Relaxed surfaces of NbTe3 (P21/m)

Miller indices refer to the conventional cell with roughly a = 5.8 Å, b = 3.7 Å, c = 10.1 Å, beta = 98.0°. A slab's termination, or an adsorbate's site, needn't be the most stable one. Unless it was free, the lattice is the bulk crystal's, which may come from another functional.

A (100) slab (6 Nb and 18 Te atoms), relaxed in r2SCAN+rVV10:
24
Lattice="3.7078 0 0 0 10.0803 0 0 0 31.3188" pbc="T T F"
Te 2.781 1.886 7.108
Te 2.781 5.116 8.607
Nb 0.927 2.969 8.899
Te 0.927 7.888 9.444
Te 2.781 1.341 10.253
Nb 2.781 6.542 11.173
Te 0.927 4.4 11.526
Te 0.927 8.466 12.192
Te 2.781 1.709 13.19
Te 2.781 5.741 14.179
Nb 0.927 3.553 14.427
Te 0.927 8.723 15.23
Te 2.781 2.17 16.089
Nb 2.781 7.34 16.892
Te 0.927 5.152 17.14
Te 0.927 9.183 18.129
Te 2.781 2.427 19.127
Te 2.781 6.493 19.792
Nb 0.927 4.351 20.145
Te 0.927 9.552 21.066
Te 2.781 3.005 21.875
Nb 2.781 7.924 22.42
Te 0.927 5.777 22.712
Te 0.927 9.007 24.211

A (10-1) slab (6 Nb and 18 Te atoms), relaxed in r2SCAN+rVV10 with the first 8 atoms held:
24
Lattice="3.7078 0 0 0 10.9625 0 0 0 28.6387" pbc="T T F"
Te 0.927 1.997 12.774
Te 0.927 6.047 13.028
Te 2.781 9.73 12.997
Nb 2.781 3.971 13.66
Nb 0.927 10.633 14.979
Te 0.927 4.874 15.641
Te 2.781 8.556 15.611
Te 2.781 1.644 15.865
Te 0.927 7.714 7.128
Te 2.781 1.229 7.661
Te 0.927 4.182 7.661
Nb 2.781 6.171 8.542
Nb 0.927 2.056 9.697
Te 2.781 10.853 10.089
Te 0.927 7.297 10.343
Te 2.781 4.012 10.635
Te 0.927 10.591 18.004
Te 2.781 7.306 18.296
Te 0.927 3.751 18.55
Nb 2.781 1.586 18.942
Nb 0.927 8.433 20.097
Te 0.927 2.413 20.977
Te 2.781 10.422 20.978
Te 2.781 6.89 21.511

A (101) slab (6 Nb and 18 Te atoms), relaxed in r2SCAN+rVV10:
24
Lattice="3.7078 0 0 0 12.3667 0 0 0 28.1836" pbc="T T F"
Te 0.927 5.325 7.462
Te 2.781 2.471 8.097
Te 2.781 11.261 8.362
Nb 0.927 0.729 9.387
Te 0.927 7.186 9.529
Nb 2.781 4.984 9.631
Te 0.927 3.278 10.979
Te 2.781 12.346 11.365
Te 0.927 8.839 12.127
Te 2.781 5.73 12.644
Te 2.781 1.725 13.732
Nb 0.927 3.932 13.928
Nb 2.781 8.434 14.256
Te 0.927 10.642 14.452
Te 0.927 6.637 15.539
Te 2.781 3.528 16.057
Te 0.927 0.021 16.818
Te 2.781 9.089 17.205
Nb 0.927 7.382 18.552
Te 2.781 5.18 18.655
Nb 2.781 11.638 18.797
Te 0.927 1.106 19.822
Te 0.927 9.896 20.086
Te 2.781 7.042 20.722

A (102) slab (6 Nb and 18 Te atoms), relaxed in r2SCAN+rVV10:
24
Lattice="3.7078 0 0 0 16.5574 0 0 0 27.1594" pbc="T T F"
Te 0.927 2.903 7.627
Te 0.927 5.339 8.959
Te 2.781 0.437 9.165
Nb 2.781 3.306 9.788
Te 2.781 13.723 10.507
Te 0.927 7.784 10.833
Nb 0.927 15.775 10.948
Te 0.927 2.148 11.627
Te 2.781 5.011 12.373
Te 0.927 10.251 12.369
Nb 2.781 8.1 12.978
Te 2.781 15.775 13.07
Te 0.927 12.624 14.089
Nb 0.927 3.742 14.181
Te 2.781 1.59 14.79
Te 0.927 6.831 14.786
Te 2.781 9.694 15.532
Nb 2.781 12.624 16.211
Te 2.781 4.057 16.326
Te 0.927 14.676 16.652
Nb 0.927 8.536 17.371
Te 0.927 11.405 17.995
Te 2.781 6.502 18.2
Te 2.781 8.939 19.532

A (10-2) slab (6 Nb and 18 Te atoms), relaxed in r2SCAN+rVV10:
24
Lattice="3.7078 0 0 0 14.4439 0 0 0 31.7686" pbc="T T F"
Te 2.781 5.744 8.061
Te 2.781 2.786 9.384
Nb 0.927 4.84 9.938
Te 2.781 0.613 11.384
Te 2.781 6.318 11.533
Te 0.927 3.544 12.639
Te 2.781 12.98 13.437
Nb 0.927 0.701 13.622
Nb 2.781 5.075 14.19
Te 0.927 7.259 14.237
Te 2.781 2.177 15.265
Te 2.781 10.689 15.42
Te 0.927 5.384 16.348
Te 0.927 13.897 16.503
Te 2.781 8.814 17.532
Nb 0.927 10.998 17.579
Nb 2.781 0.929 18.146
Te 0.927 3.094 18.331
Te 2.781 12.529 19.13
Te 0.927 9.756 20.236
Te 0.927 1.016 20.384
Nb 2.781 11.233 21.83
Te 0.927 13.288 22.385
Te 0.927 10.329 23.708

A (001) slab (4 Nb and 12 Te atoms), relaxed in r2SCAN+rVV10:
16
Lattice="3.7078 0 0 0 5.9113 0 0 0 31.4184" pbc="T T F"
Te 0.927 0.637 7.383
Te 0.927 3.694 7.381
Nb 2.781 5.12 9.03
Te 2.781 2.175 10.231
Te 0.927 5.127 11.196
Nb 0.927 2.182 12.397
Te 2.781 0.753 14.044
Te 2.781 3.615 14.031
Te 0.927 2.296 17.387
Te 0.927 5.158 17.375
Nb 2.781 3.729 19.021
Te 2.781 0.784 20.222
Te 0.927 3.736 21.187
Nb 0.927 0.791 22.388
Te 2.781 2.218 24.038
Te 2.781 5.274 24.035
